Relaxed surfaces of Th3As4 (I-43d)

Miller indices refer to the conventional cell with roughly a = 8.9 Å. A slab's termination, or an adsorbate's site, needn't be the most stable one. Unless it was free, the lattice is the bulk crystal's, which may come from another functional.

A (100) slab (24 As and 18 Th atoms), relaxed in r2SCAN with the first 16 atoms held:
42
Lattice="8.904 0 0 0 8.904 0 0 0 28.976" pbc="T T F"
As 1.532 5.984 12.262
As 7.372 7.372 12.262
Th 4.452 6.678 12.681
As 3.758 0.694 13.101
As 5.146 3.758 13.101
Th 6.678 1.113 13.794
Th 2.226 3.339 13.794
As 0.694 0.694 14.488
As 8.21 3.758 14.488
Th 0 6.678 14.907
As 2.92 5.984 15.327
As 5.984 7.372 15.327
Th 3.339 0 16.02
Th 5.565 4.452 16.02
As 5.984 1.532 16.714
As 2.92 2.92 16.714
As 2.993 3.204 7.916
Th 0.379 2.346 8.425
As 8.306 5.065 8.703
As 0.587 8.32 8.674
Th 2.273 5.739 9.322
Th 6.705 7.574 9.45
As 3.829 8.273 10.002
As 5.152 5.168 10.084
Th 4.337 2.321 10.403
As 7.235 1.517 10.672
As 1.507 2.933 11.013
Th 7.75 4.388 11.508
Th 1.124 8.887 11.517
Th 0 2.227 17.005
As 8.251 5.105 17.505
As 0.653 8.255 17.504
Th 2.221 5.684 18.393
Th 6.685 7.671 18.405
Th 4.452 2.226 19.119
As 5.168 5.067 19.117
As 3.736 8.286 19.122
As 7.235 1.333 19.925
As 1.671 3.122 19.93
Th 1.059 0.268 20.19
Th 7.847 4.186 20.188
As 8.877 6.69 20.779

A (100) slab (24 As and 18 Th atoms), relaxed in r2SCAN:
42
Lattice="8.904 0 0 0 8.904 0 0 0 28.976" pbc="T T F"
Th 7.06 1.066 8.113
As 7.743 3.796 8.308
As 0.794 0.419 8.479
Th 0.031 6.459 9.134
As 6.071 7.404 9.196
As 2.865 6.018 9.399
Th 5.411 4.507 10.028
Th 3.353 8.871 10.071
As 5.975 1.571 10.722
As 2.933 2.89 10.727
Th 0.071 2.246 11.107
As 8.168 5.087 11.595
As 0.681 8.202 11.601
Th 6.7 7.802 12.248
Th 2.224 5.546 12.28
As 5.167 5.152 12.942
As 3.763 8.222 12.935
Th 4.455 2.223 13.374
As 7.376 1.537 13.77
As 1.529 2.912 13.79
Th 1.111 0 14.488
Th 7.795 4.452 14.488
As 1.529 5.992 15.186
As 7.376 7.367 15.206
Th 4.455 6.681 15.602
As 3.763 0.682 16.041
As 5.167 3.752 16.034
Th 6.7 1.102 16.728
Th 2.224 3.358 16.696
As 0.681 0.702 17.375
As 8.168 3.817 17.381
Th 0.071 6.658 17.87
As 2.933 6.014 18.249
As 5.975 7.333 18.254
Th 3.353 0.033 18.905
Th 5.411 4.397 18.948
As 2.865 2.886 19.577
As 6.071 1.5 19.78
Th 0.031 2.445 19.842
As 0.794 8.485 20.497
As 7.743 5.109 20.668
Th 7.06 7.838 20.864

A (100) slab (24 As and 18 Th atoms), relaxed in r2SCAN with the first 17 atoms held:
42
Lattice="8.904 0 0 0 8.904 0 0 0 28.5567" pbc="T T F"
As 1.532 5.984 11.843
As 7.372 7.372 11.843
Th 4.452 6.678 12.262
As 3.758 0.694 12.681
As 5.146 3.758 12.681
Th 6.678 1.113 13.375
Th 2.226 3.339 13.375
As 0.694 0.694 14.069
As 8.21 3.758 14.069
Th 0 6.678 14.488
As 2.92 5.984 14.907
As 5.984 7.372 14.907
Th 3.339 0 15.601
Th 5.565 4.452 15.601
As 5.984 1.532 16.295
As 2.92 2.92 16.295
Th 0 2.226 16.714
Th 0 2.226 8.125
As 8.332 5.034 8.207
As 0.572 8.322 8.207
Th 2.193 5.854 9.028
Th 6.711 7.502 9.028
As 5.06 5.045 9.532
As 3.844 8.311 9.532
Th 4.452 2.226 10.211
As 7.292 1.489 10.347
As 1.612 2.963 10.347
Th 1.134 0.029 11.115
Th 7.77 4.423 11.115
As 8.278 5.156 17.118
As 0.626 8.2 17.118
Th 2.312 5.624 17.962
Th 6.593 7.732 17.962
As 5.201 5.044 18.617
As 3.703 8.312 18.617
Th 4.452 2.226 18.722
As 7.258 1.499 19.411
As 1.646 2.953 19.411
Th 0.956 0.095 19.861
Th 7.948 4.357 19.861
As 1.125 6.206 20.783
As 7.779 7.15 20.783

A (211) slab (24 As and 18 Th atoms), relaxed in r2SCAN with the first 18 atoms held:
42
Lattice="7.7111 0 0 0 12.5922 0 0 0 26.4067" pbc="T T F"
As 3.455 0 11.327
As 7.311 6.296 11.327
As 4.74 8.463 11.445
As 0.885 10.425 11.445
As 2.487 3.148 12.011
As 6.342 3.148 12.011
Th 0.643 0.787 12.466
Th 4.498 5.509 12.466
As 2.17 7.277 13.263
As 6.025 11.611 13.263
Th 7.069 8.657 13.375
Th 3.213 10.231 13.375
Th 4.498 1.574 13.829
Th 0.643 4.722 13.829
As 2.17 0 14.962
As 6.025 6.296 14.962
As 7.311 2.167 15.08
As 3.455 4.129 15.08
As 2.483 1.833 7.946
As 6.339 4.463 7.946
As 7.64 9.303 8.453
As 3.785 9.585 8.453
Th 5.736 7.117 8.87
Th 1.88 11.772 8.87
Th 4.642 2.629 9.555
Th 0.786 3.667 9.555
As 7.2 0.869 9.652
As 3.344 5.427 9.652
Th 1.975 7.955 10.177
Th 5.831 10.933 10.177
As 1.105 9.359 16.043
As 4.961 9.529 16.043
Th 3.135 6.946 16.109
Th 6.99 11.942 16.109
Th 1.913 2.391 16.931
Th 5.768 3.905 16.931
As 4.645 1.088 17.18
As 0.789 5.208 17.18
Th 6.806 7.604 17.365
Th 2.951 11.285 17.365
As 0.82 0.206 18.463
As 4.675 6.09 18.463

A (310) slab (32 As and 24 Th atoms), relaxed in r2SCAN with the first 25 atoms held:
56
Lattice="8.904 0 0 -4.452 14.0785 0 0 0 26.6176" pbc="T T F"
Th -2.226 7.391 11.682
Th 0 10.911 11.682
As 0.694 1.938 11.768
As 3.758 6.601 11.86
As 1.532 13.64 11.86
Th 1.113 4.927 12.034
As 3.758 3.254 12.207
As -2.92 10.294 12.207
As 0.694 7.917 12.299
Th 6.678 2.464 12.386
Th 4.452 13.023 12.386
As -1.532 13.201 13.176
Th 3.339 9.151 13.441
As -1.532 5.101 13.707
Th 2.226 1.76 14.497
Th 4.452 5.279 14.497
As 0.694 10.385 14.584
As 8.21 0.969 14.676
As 5.984 8.008 14.676
Th 1.113 13.375 14.849
As 1.532 4.662 15.023
As 3.758 11.701 15.023
As 5.146 2.285 15.114
Th 0 7.391 15.201
Th -2.226 10.911 15.201
As 2.789 2.404 8.185
Th -1.15 6.504 8.207
As 5.07 7.553 8.705
As 1.41 5.325 8.932
Th 0.075 2.544 9.041
As -0.593 12.17 9.013
Th 2.136 13.094 9.135
As 6.013 1.845 9.29
Th -3.113 10.569 9.334
As -3.899 13.495 9.344
As -0.565 8.937 9.385
Th 4.311 4.466 9.544
Th 2.269 7.983 9.752
Th 3.277 0.666 10.443
As 7.259 4.739 10.353
As 2.962 10.681 10.717
As 2.931 7.656 16.211
Th 7.69 3.459 16.423
As -1.482 13.524 16.452
Th 2.131 10.357 17.159
Th -4.303 13.653 17.251
As -0.662 9.401 17.395
As 4.987 4.727 17.541
As 1.446 2.393 17.626
Th 5.797 7.841 17.575
Th 4.337 1.661 17.813
Th 2.097 5.221 17.751
As -0.641 6.037 17.811
As 4.968 10.666 17.948
As 1.593 13.291 17.939
As 7.139 1.284 18.714

A (321) slab (40 As and 30 Th atoms), relaxed in r2SCAN with the first 31 atoms held:
70
Lattice="7.7111 0 0 -2.5704 19.2349 0 0 0 29.0016" pbc="T T F"
Th 0.643 14.254 12.048
As 4.74 6.013 12.199
As 3.455 15.631 12.199
Th 4.498 2.92 12.643
As 0.885 7.94 12.569
As 3.455 10.09 12.863
Th 1.928 18.033 13.238
Th 0.643 1.889 13.833
As 2.17 4.505 13.759
Th -0.643 5.839 14.13
Th 0.643 10.648 14.13
As -1.369 13.052 14.13
As 2.487 13.052 14.13
As -0.4 16.273 14.052
Th 3.213 7.385 14.427
As 6.025 8.761 14.578
As 4.74 18.379 14.578
As 3.455 1.07 14.949
Th 4.498 15.285 15.022
As 6.025 3.221 15.242
Th 4.498 11.163 15.617
As 2.17 16.87 16.139
Th 0.643 14.254 16.212
As 2.17 9.403 16.432
Th 3.213 3.778 16.51
As 1.201 6.183 16.51
As 5.057 6.183 16.51
Th -0.643 18.204 16.51
Th 5.783 0.515 16.807
As 0.885 1.892 16.958
As -0.4 11.509 16.958
As 6.191 2.698 8.092
As 4.602 18.267 8.986
Th 3.407 15.583 9.339
Th 5.669 5.246 9.412
As -0.082 7.426 9.385
Th 4.648 0.517 9.476
As 3.755 7.766 9.453
Th 0.557 1.875 9.766
As 3.245 3.33 9.779
As 2.421 12.801 9.814
As -1.68 14.785 10.237
Th 1.827 9.768 10.292
As 1.031 17.01 10.402
Th 1.978 5.791 10.851
Th 5.834 8.677 11.443
As -0.508 11.28 11.366
As -0.414 3.972 11.623
Th -1.843 17.492 11.603
As 2.529 0.686 11.767
As 6.358 0.697 11.838
Th 4.533 12.758 11.803
As 3.482 13.407 17.325
Th -0.723 8.573 17.4
As -1.702 15.543 17.521
Th 7.062 4.252 17.862
Th 2.876 7.336 18.559
As 4.834 2.594 18.733
As 4.637 9.967 18.761
Th 1.956 11.269 18.802
Th 3.216 16.055 18.864
Th 5.786 12.843 19.107
As 1.207 18.37 19.077
As 5.119 18.554 19.065
As 1.877 4.471 19.423
Th 2.192 1.584 19.505
As 0.819 14.074 19.493
As 0.835 8.836 19.853
Th -0.823 16.464 20.1
As 4.764 14.762 20.975

A (611) slab (64 As and 48 Th atoms), relaxed in r2SCAN with the first 44 atoms held:
112
Lattice="12.5922 0 0 0 19.4059 0 0 0 26.5002" pbc="T T F"
As 9.444 7.057 11.149
As 3.148 16.76 11.149
Th 8.657 0.766 11.241
Th 3.935 10.469 11.241
As 4.129 4.755 11.468
As 8.463 14.458 11.468
Th 7.87 9.448 12.143
Th 4.722 19.151 12.143
As 5.315 7.819 12.19
As 7.277 17.522 12.19
As 6.296 2.328 12.321
Th 7.083 5.362 12.324
As 6.296 12.031 12.321
Th 5.509 15.065 12.324
As 9.444 3.482 12.593
As 3.148 13.185 12.593
Th 2.361 6.894 12.685
Th 10.231 16.597 12.685
As 2.167 1.18 12.913
As 10.425 10.883 12.913
As 0.981 4.245 13.635
Th 11.018 5.873 13.588
As 11.611 13.948 13.635
Th 1.574 15.576 13.588
Th 11.805 1.787 13.768
As 0 8.456 13.766
Th 0.787 11.49 13.768
As 0 18.159 13.766
As 3.148 9.61 14.038
As 9.444 19.313 14.038
Th 3.935 3.319 14.129
Th 8.657 13.022 14.129
As 8.463 7.309 14.357
As 4.129 17.012 14.357
Th 7.87 2.298 15.032
Th 4.722 12.001 15.032
As 5.315 0.67 15.079
As 7.277 10.373 15.079
As 6.296 4.881 15.21
Th 5.509 7.916 15.213
As 6.296 14.584 15.21
Th 7.083 17.618 15.213
As 3.148 6.036 15.482
As 9.444 15.739 15.482
As 11.692 8.494 7.826
As 0.9 18.196 7.826
As 12.294 3.611 7.905
As 0.298 13.314 7.905
Th 11.23 0.963 8.137
Th 1.362 10.666 8.137
As 3.353 4.597 8.242
Th 0.908 6.192 8.206
As 9.239 14.3 8.242
Th 11.684 15.895 8.206
As 8.616 2.113 8.576
Th 8.764 8.112 8.567
As 3.976 11.816 8.576
Th 3.828 17.815 8.567
As 7.335 5.396 9.123
As 5.258 15.099 9.123
Th 5.592 2.792 9.394
As 6.307 9.455 9.353
Th 7.001 12.495 9.394
As 6.285 19.158 9.353
Th 4.823 6.837 9.454
Th 7.769 16.54 9.454
As 3.145 0.966 9.696
As 9.447 10.668 9.696
Th 10.127 4.342 9.828
As 2.273 8.334 9.85
Th 2.465 14.045 9.828
As 10.319 18.037 9.85
Th 1.636 3.299 10.617
Th 10.956 13.002 10.617
As 11.667 1.718 10.84
As 0.925 11.42 10.84
As 12.584 5.88 10.904
Th 11.788 8.918 10.884
As 0.009 15.583 10.904
Th 0.804 18.621 10.884
Th 10.231 9.487 15.738
Th 2.362 19.189 15.738
As 10.436 3.716 15.802
As 2.156 13.419 15.802
As 11.524 6.794 16.543
Th 1.523 8.278 16.483
As 1.068 16.497 16.543
Th 11.069 17.98 16.483
Th 0.858 4.338 16.688
Th 11.734 14.041 16.688
As 12.518 1.218 16.896
Th 8.693 5.89 16.942
As 0.075 10.92 16.896
Th 3.899 15.593 16.942
As 3.3 2.551 17.095
As 9.293 12.254 17.095
As 8.504 0.067 17.215
As 4.088 9.77 17.215
Th 4.719 5.054 17.772
Th 7.873 14.757 17.772
Th 5.703 0.863 17.915
Th 6.889 10.566 17.915
Th 10.019 2.16 18.136
Th 2.574 11.863 18.136
As 6.473 7.591 18.16
As 6.119 17.294 18.16
As 7.369 3.414 18.258
As 5.223 13.117 18.258
As 8.81 8.401 18.439
As 3.783 18.104 18.439
As 2.136 6.154 18.546
As 10.457 15.857 18.546

A (411) slab (40 As and 30 Th atoms), relaxed in r2SCAN with the first 28 atoms held:
70
Lattice="12.5922 0 0 -6.2961 13.356 0 0 0 26.6991" pbc="T T F"
Th -3.935 11.872 11.35
As 6.296 3.662 11.544
As 3.148 4.78 11.939
Th 5.509 6.678 11.874
As 10.425 2.457 12.007
As 7.277 9.135 12.007
Th 4.722 10.759 12.137
Th -2.361 8.162 12.399
As 6.296 13.308 12.593
Th 0.787 2.968 12.924
As 3.148 1.07 12.988
As -0.981 5.425 13.057
As 2.167 12.103 13.057
Th 1.574 7.049 13.186
Th 8.657 4.452 13.448
As 0 9.598 13.642
As -3.148 10.716 14.038
Th -0.787 12.614 13.973
As 7.277 1.715 14.106
As 4.129 8.393 14.106
Th 4.722 3.339 14.235
Th 10.231 0.742 14.498
As 6.296 5.888 14.692
Th 7.083 8.904 15.022
As -3.148 7.006 15.087
As 2.167 4.683 15.155
As 5.315 11.361 15.155
Th -4.722 12.985 15.285
As 4.367 3.837 8.049
Th 4.14 9.721 8.569
As 5.432 7.122 8.708
As 9.278 2.645 8.819
As 1.67 0.791 8.926
Th 7.01 4.502 8.893
Th 2.684 5.846 9.323
Th 7.911 8.595 9.274
As 6.43 11.155 9.352
As 2.899 12.065 9.662
Th 11.544 0.638 9.818
As 0.944 3.061 9.759
As -2.209 9.836 9.925
Th -1.523 4.669 10.197
Th 3.885 2.186 10.337
As 0.091 7.223 10.354
As 8.564 6.162 10.846
Th 0.614 10.343 10.833
As -0.928 12.938 10.84
As 3.092 8.48 10.874
Th 7.891 1.062 11.101
As -0.025 2.181 15.631
Th 2.402 10.428 15.723
As 4.142 0.933 16.14
Th -0.661 5.235 16.061
Th -1.609 9.468 16.186
As 0.928 7.772 16.284
As 9.311 3.438 16.386
Th 3.782 6.692 16.547
As 0.012 11.819 16.738
Th 6.949 1.358 16.955
Th 7.568 5.689 17.166
As -4.124 10.556 17.179
As 3.242 13.062 17.347
Th 2.38 2.804 17.529
As 5.241 3.981 17.509
As 6.069 8.151 17.9
Th 5.771 11.173 17.996
Th 11.192 1.979 18.199
As 3.758 8.999 18.308
As 0.943 0.34 18.361
As 0.186 4.311 18.685
